Relaxed surfaces of CsK2Sc9Te12 (P-31m)

Miller indices refer to the conventional cell with roughly a = 7.3 Å, c = 15.2 Å. A slab's termination, or an adsorbate's site, needn't be the most stable one. Unless it was free, the lattice is the bulk crystal's, which may come from another functional.

A (0001) slab with Cs2Sc9Te12 beyond the crystal's formula (Cs3K2Sc18Te24), relaxed in r2SCAN+rVV10:
47
Lattice="7.3351 0 0 -3.6676 6.3524 0 0 0 46.764" pbc="T T F"
Cs 0 0 8.196
Te 2.471 0 10.819
Te -1.235 2.14 10.819
Te 2.432 4.213 10.819
Sc 0 0 12.375
Sc 3.668 2.117 12.36
Sc 0 4.235 12.36
Te 4.889 0 14.123
Te 1.223 2.118 14.123
Te -2.445 4.234 14.123
Sc 0 0 15.79
Sc 3.668 2.117 15.793
Sc 0 4.235 15.793
Te 2.436 0 17.453
Te -1.218 2.11 17.453
Te 2.45 4.243 17.453
Sc 0 0 19.177
Sc 3.668 2.117 19.15
Sc 0 4.235 19.15
Te 4.848 0 20.756
Te 1.243 2.154 20.756
Te -2.424 4.199 20.756
Cs 0 0 23.382
K 3.668 2.117 23.382
K 0 4.235 23.382
Te 2.487 0 26.008
Te -1.243 2.154 26.008
Te 2.424 4.199 26.008
Sc 0 0 27.587
Sc 3.668 2.117 27.614
Sc 0 4.235 27.614
Te 4.899 0 29.311
Te 1.218 2.11 29.311
Te -2.45 4.243 29.311
Sc 0 0 30.974
Sc 3.668 2.117 30.971
Sc 0 4.235 30.971
Te 2.446 0 32.641
Te -1.223 2.118 32.641
Te 2.445 4.234 32.641
Sc 0 0 34.389
Sc 3.668 2.117 34.404
Sc 0 4.235 34.404
Te 4.865 0 35.945
Te 1.235 2.14 35.945
Te -2.432 4.213 35.945
Cs 0 0 38.568

A (0001) slab with CsSc9Te12 beyond the crystal's formula (Cs4K6Sc36Te48), relaxed in r2SCAN+rVV10:
94
Lattice="7.3351 0 0 0 12.7048 0 0 0 46.764" pbc="T T F"
Cs 1.213 10.586 8.273
K 4.883 4.234 8.681
Te 2.462 0.037 10.824
Te 6.131 2.073 10.813
Te 2.39 4.235 10.816
Te 6.131 6.397 10.813
Te 2.462 8.433 10.825
Te 6.061 10.587 10.825
Sc 3.671 2.134 12.364
Sc 7.306 4.235 12.362
Sc 3.672 6.335 12.363
Sc 0.005 8.489 12.365
Sc 3.639 10.588 12.367
Sc 0.005 12.685 12.363
Te 4.885 0.001 14.119
Te 1.216 2.118 14.117
Te 4.884 4.235 14.125
Te 1.215 6.351 14.117
Te 4.885 8.469 14.119
Te 1.216 10.587 14.129
Sc 7.329 0.003 15.791
Sc 3.66 2.116 15.79
Sc 7.332 4.235 15.789
Sc 3.66 6.354 15.79
Sc 7.329 8.467 15.791
Sc 3.665 10.587 15.791
Te 2.431 -0.001 17.451
Te 6.11 2.112 17.451
Te 2.445 4.242 17.451
Te 6.098 6.351 17.451
Te 2.444 8.463 17.451
Te 6.113 10.595 17.451
Sc 7.33 8.469 19.15
Sc 3.665 10.588 19.149
Sc 7.33 0.001 19.176
Sc 3.662 2.116 19.15
Sc 7.331 4.235 19.15
Sc 3.662 6.353 19.176
Te 4.844 0 20.756
Te 1.239 2.154 20.756
Te 4.906 4.198 20.754
Te 1.176 6.352 20.756
Te 4.907 8.506 20.755
Te 1.239 10.551 20.753
Cs 0 0 23.382
K 3.668 2.117 23.383
K 0 4.235 23.383
Cs 3.668 6.352 23.382
K 0 8.47 23.381
K 3.667 10.587 23.381
Te 2.491 0 26.008
Te 6.096 2.154 26.011
Te 2.428 4.199 26.009
Te 6.159 6.353 26.008
Te 2.429 8.506 26.01
Te 6.096 10.551 26.008
Sc 3.67 2.117 27.615
Sc 0.005 4.236 27.614
Sc 3.673 6.351 27.588
Sc 0.004 8.47 27.614
Sc 3.674 10.589 27.614
Sc 0.005 12.703 27.588
Te 4.904 0.001 29.313
Te 1.222 2.11 29.313
Te 4.892 4.242 29.313
Te 1.237 6.354 29.313
Te 4.891 8.463 29.313
Te 1.225 10.593 29.313
Sc 3.67 2.118 30.973
Sc 0.006 4.238 30.973
Sc 3.675 6.351 30.974
Sc 0.004 8.47 30.975
Sc 3.675 10.589 30.974
Sc 0.007 12.702 30.973
Te 2.451 -0.001 32.645
Te 6.119 2.118 32.635
Te 2.45 4.236 32.644
Te 6.12 6.354 32.647
Te 2.451 8.47 32.639
Te 6.12 10.586 32.647
Sc 7.33 0.02 34.401
Sc 3.696 2.117 34.397
Sc 7.33 4.215 34.399
Sc 3.663 6.37 34.401
Sc 0.029 8.47 34.402
Sc 3.664 10.57 34.4
Te 1.274 2.117 35.939
Te 4.873 4.272 35.939
Te 4.945 8.47 35.948
Te 4.874 12.668 35.94
Te 1.204 6.308 35.951
Te 1.205 10.632 35.951
K 2.453 8.471 38.083
Cs 6.123 2.119 38.491

A (0001) slab with Cs2Sc18Te24 beyond the crystal's formula (Cs4K4Sc36Te48), relaxed in r2SCAN+rVV10:
92
Lattice="7.3351 0 0 0 12.7048 0 0 0 46.764" pbc="T T F"
Cs 7.328 0 8.102
Te 2.466 0 10.817
Te 6.11 2.128 10.826
Te 2.453 4.231 10.784
Te 6.126 6.352 10.787
Te 2.453 8.474 10.784
Te 6.11 10.577 10.826
Sc 3.656 2.146 12.317
Sc 0.024 4.264 12.287
Sc 3.681 6.352 12.261
Sc 0.024 8.441 12.287
Sc 3.656 10.558 12.317
Sc 0.003 0 12.36
Te 4.884 0 14.115
Te 1.226 2.126 14.118
Te 4.903 4.242 14.108
Te 1.241 6.352 14.112
Te 4.903 8.463 14.108
Te 1.226 10.579 14.118
Sc 0.001 0 15.79
Sc 3.675 2.126 15.793
Sc 0.008 4.244 15.795
Sc 3.682 6.352 15.794
Sc 0.008 8.461 15.795
Sc 3.675 10.578 15.793
Te 2.443 0 17.447
Te 6.125 2.113 17.451
Te 2.457 4.246 17.453
Te 6.111 6.352 17.456
Te 2.457 8.459 17.453
Te 6.125 10.592 17.451
Sc 3.674 2.119 19.145
Sc 0.008 4.236 19.15
Sc 0.008 8.469 19.15
Sc 3.674 10.586 19.145
Sc 0.006 0 19.172
Sc 3.678 6.352 19.179
Te 4.855 0 20.75
Te 1.25 2.151 20.752
Te 4.918 4.197 20.756
Te 1.188 6.352 20.755
Te 4.918 8.508 20.756
Te 1.25 10.553 20.752
Cs 0 0 23.382
K 3.668 2.118 23.382
K 0 4.231 23.382
Cs 3.668 6.352 23.382
K 0 8.474 23.382
K 3.668 10.587 23.382
Te 2.481 0 26.014
Te 6.085 2.151 26.012
Te 2.417 4.197 26.008
Te 6.147 6.352 26.009
Te 2.417 8.508 26.008
Te 6.085 10.553 26.012
Sc 7.33 0 27.592
Sc 3.661 2.119 27.619
Sc 7.327 4.236 27.614
Sc 3.657 6.352 27.585
Sc 7.327 8.469 27.614
Sc 3.661 10.586 27.619
Te 4.892 0 29.317
Te 1.21 2.113 29.313
Te 4.878 4.246 29.311
Te 1.224 6.352 29.308
Te 4.878 8.459 29.311
Te 1.21 10.592 29.313
Sc 7.334 0 30.974
Sc 3.66 2.126 30.971
Sc 7.327 4.244 30.969
Sc 3.654 6.352 30.97
Sc 7.327 8.461 30.969
Sc 3.66 10.578 30.971
Te 2.451 0 32.649
Te 6.109 2.126 32.646
Te 6.109 10.579 32.646
Te 2.432 4.242 32.656
Te 6.094 6.352 32.652
Te 2.432 8.463 32.656
Sc 7.332 0 34.404
Sc 3.679 2.146 34.447
Sc 3.679 10.558 34.447
Sc 7.311 4.264 34.477
Sc 3.654 6.352 34.503
Sc 7.311 8.441 34.477
Te 4.869 0 35.947
Te 1.225 2.128 35.938
Te 1.225 10.577 35.938
Te 4.882 4.231 35.98
Te 1.209 6.352 35.977
Te 4.882 8.474 35.98
Cs 0.007 0 38.662

A (0001) slab with K2Sc9Te12 beyond the crystal's formula (CsK4Sc18Te24), relaxed in r2SCAN+rVV10:
47
Lattice="7.3351 0 0 -3.6676 6.3524 0 0 0 46.764" pbc="T T F"
K 3.668 2.117 8.596
Te -1.199 2.118 10.822
Te 2.433 4.256 10.822
Te -1.234 6.332 10.822
Sc 0 0 12.361
Sc 3.668 2.117 12.399
Sc 0 4.235 12.363
Te 1.219 2.118 14.128
Te -2.443 4.238 14.128
Te 1.224 6.349 14.128
Sc 0 0 15.798
Sc 3.668 2.117 15.793
Sc 0 4.235 15.798
Te 2.437 0 17.457
Te -1.219 2.11 17.457
Te 2.449 4.242 17.457
Sc 0 0 19.179
Sc 3.668 2.117 19.155
Sc 0 4.235 19.154
Te 4.849 0 20.759
Te 1.243 2.153 20.759
Te -2.425 4.2 20.759
Cs 0 0 23.382
K 3.668 2.117 23.38
K 0 4.235 23.384
Te 2.486 0 26.005
Te -1.243 2.153 26.005
Te 2.425 4.2 26.005
Sc 0 0 27.585
Sc 3.668 2.117 27.61
Sc 0 4.235 27.609
Te 4.898 0 29.307
Te 1.218 2.11 29.307
Te -2.449 4.242 29.307
Sc 0 0 30.966
Sc 3.668 2.117 30.966
Sc 0 4.235 30.971
Te 2.444 0.003 32.636
Te 6.111 2.115 32.636
Te 2.449 4.235 32.636
Sc 0 0 34.403
Sc 3.668 2.117 34.401
Sc 0 4.235 34.365
Te 4.902 0.021 35.942
Te 1.235 2.097 35.942
Te 4.866 4.235 35.942
K 0 4.235 38.168

A (0001) slab with Cs3Sc9Te12 beyond the crystal's formula (Cs6K6Sc36Te48), relaxed in r2SCAN+rVV10:
96
Lattice="7.3351 0 0 0 12.7048 0 0 0 46.764" pbc="T T F"
Cs 0.085 0.415 8.074
Cs 3.705 6.051 8.122
K 3.678 10.562 8.499
Te 2.462 0.005 10.827
Te 2.41 4.187 10.85
Te 6.136 6.359 10.806
Te 2.451 8.441 10.795
Te 6.149 10.607 10.776
Te 6.073 2.161 10.85
Sc 7.334 8.471 12.35
Sc 7.324 0.022 12.387
Sc 3.662 2.119 12.398
Sc 7.318 4.251 12.38
Sc 3.683 6.327 12.378
Sc 3.69 10.573 12.395
Te 1.217 2.118 14.135
Te 4.889 4.236 14.141
Te 1.227 6.363 14.119
Te 4.899 8.466 14.114
Te 1.223 10.585 14.107
Te 4.889 12.698 14.129
Sc 3.666 2.115 15.799
Sc 0.005 4.244 15.797
Sc 3.668 6.356 15.791
Sc 0.004 8.472 15.785
Sc 3.665 10.579 15.782
Sc 0.001 12.7 15.788
Te 6.116 10.592 17.45
Te 6.12 2.109 17.451
Te 2.452 4.246 17.454
Te 6.105 6.358 17.452
Te 2.449 8.464 17.453
Te 2.437 12.698 17.451
Sc 0 0 19.178
Sc 3.67 2.118 19.151
Sc 0.002 4.236 19.151
Sc 3.67 6.352 19.18
Sc 0.001 8.469 19.154
Sc 3.667 10.586 19.155
Te 4.849 -0.001 20.756
Te 1.244 2.153 20.755
Te 4.912 4.198 20.756
Te 1.182 6.353 20.758
Te 4.912 8.507 20.758
Te 1.244 10.551 20.758
Cs 0 0 23.382
K 3.668 2.117 23.379
K 0 4.235 23.38
Cs 3.668 6.352 23.382
K 0 8.47 23.384
K 3.667 10.587 23.385
Te 2.486 0.001 26.008
Te 6.091 2.154 26.006
Te 2.423 4.198 26.006
Te 6.153 6.352 26.006
Te 2.423 8.506 26.008
Te 6.091 10.552 26.009
Sc 0 0 27.586
Sc 3.668 2.119 27.609
Sc 7.334 4.236 27.61
Sc 3.665 6.353 27.584
Sc 7.333 8.469 27.613
Sc 3.666 10.587 27.613
Te 4.898 0.006 29.313
Te 1.219 2.113 29.314
Te 4.886 4.241 29.311
Te 1.23 6.347 29.312
Te 4.883 8.459 29.31
Te 1.216 10.596 29.313
Sc 7.334 0.005 30.976
Sc 3.67 2.126 30.982
Sc 7.331 4.233 30.979
Sc 3.667 6.349 30.973
Sc 7.33 8.461 30.967
Sc 3.669 10.59 30.965
Te 2.447 0.007 32.634
Te 2.436 4.239 32.65
Te 6.108 6.342 32.645
Te 2.446 8.469 32.623
Te 6.118 10.587 32.629
Te 6.112 2.12 32.657
Sc 3.645 2.132 34.369
Sc 0.001 4.233 34.414
Sc 3.652 6.378 34.386
Sc 0.017 8.453 34.384
Sc 3.673 10.586 34.366
Sc 0.012 12.683 34.377
Te 4.925 8.517 35.914
Te 1.262 10.544 35.914
Te 4.873 12.7 35.937
Te 1.186 2.098 35.988
Te 4.884 4.264 35.969
Te 1.199 6.346 35.958
K 3.657 2.143 38.265
Cs 3.631 6.654 38.642
Cs 7.25 12.29 38.69

A (0001) slab with K2Sc18Te24 beyond the crystal's formula (Cs2K6Sc36Te48), relaxed in r2SCAN+rVV10:
92
Lattice="7.3351 0 0 0 12.7048 0 0 0 46.764" pbc="T T F"
K 7.328 8.473 8.486
Te 6.117 2.118 10.796
Te 2.446 4.237 10.792
Te 6.103 6.345 10.828
Te 2.454 8.47 10.822
Te 6.103 10.595 10.829
Te 2.445 12.702 10.792
Sc 0.017 0.029 12.289
Sc 3.672 2.117 12.268
Sc 0.017 4.206 12.29
Sc 3.647 6.323 12.317
Sc 3.647 10.616 12.319
Sc 7.33 8.469 12.382
Te 4.895 0.006 14.111
Te 1.234 2.118 14.116
Te 4.896 4.229 14.111
Te 1.218 6.342 14.124
Te 4.872 8.47 14.119
Te 1.218 10.597 14.124
Sc 0 0.009 15.798
Sc 3.675 2.117 15.798
Sc 0 4.225 15.799
Sc 3.667 6.343 15.796
Sc 7.327 8.47 15.794
Sc 3.666 10.597 15.796
Te 2.436 0.003 17.456
Te 6.117 2.11 17.46
Te 2.45 4.239 17.456
Te 6.103 6.349 17.454
Te 2.449 8.462 17.451
Te 6.116 10.598 17.454
Sc 7.333 8.47 19.147
Sc 3.666 10.589 19.148
Sc 0.002 0.002 19.179
Sc 3.671 2.117 19.153
Sc 0.003 4.232 19.152
Sc 3.667 6.35 19.175
Te 1.246 2.154 20.759
Te 4.912 4.2 20.758
Te 1.18 6.354 20.754
Te 4.91 8.506 20.753
Te 1.243 10.549 20.754
Te 4.848 12.702 20.758
Cs 0 0 23.382
K 3.67 2.118 23.382
K 0.002 4.236 23.381
Cs 3.668 6.352 23.382
K 7.333 8.469 23.383
K 3.665 10.587 23.382
Te 2.487 0.002 26.006
Te 6.093 2.156 26.01
Te 2.425 4.199 26.011
Te 6.155 6.351 26.01
Te 2.423 8.505 26.006
Te 6.09 10.551 26.005
Sc 3.669 2.116 27.616
Sc 0.002 4.235 27.617
Sc 3.668 6.355 27.589
Sc 7.333 8.472 27.612
Sc 3.664 10.588 27.611
Sc 7.333 12.703 27.585
Te 1.219 2.106 29.31
Te 4.887 4.243 29.313
Te 1.232 6.356 29.31
Te 4.885 8.466 29.308
Te 1.218 10.595 29.304
Te 4.899 12.701 29.308
Sc 3.669 2.108 30.968
Sc 0.008 4.235 30.97
Sc 3.668 6.362 30.968
Sc 0 8.479 30.965
Sc 3.66 10.587 30.966
Sc 0 12.696 30.966
Te 6.117 2.108 32.64
Te 2.463 4.235 32.645
Te 6.117 6.362 32.64
Te 6.101 10.587 32.648
Te 2.439 8.476 32.653
Te 2.44 12.699 32.653
Sc 3.689 2.088 34.445
Sc 0.005 4.235 34.382
Sc 3.688 6.382 34.447
Sc 7.318 8.499 34.474
Sc 3.663 10.587 34.496
Sc 7.318 12.676 34.475
Te 1.232 2.11 35.935
Te 4.882 4.235 35.942
Te 1.232 6.36 35.936
Te 4.89 0.003 35.972
Te 4.89 8.467 35.972
Te 1.218 10.587 35.968
K 0.007 4.232 38.278
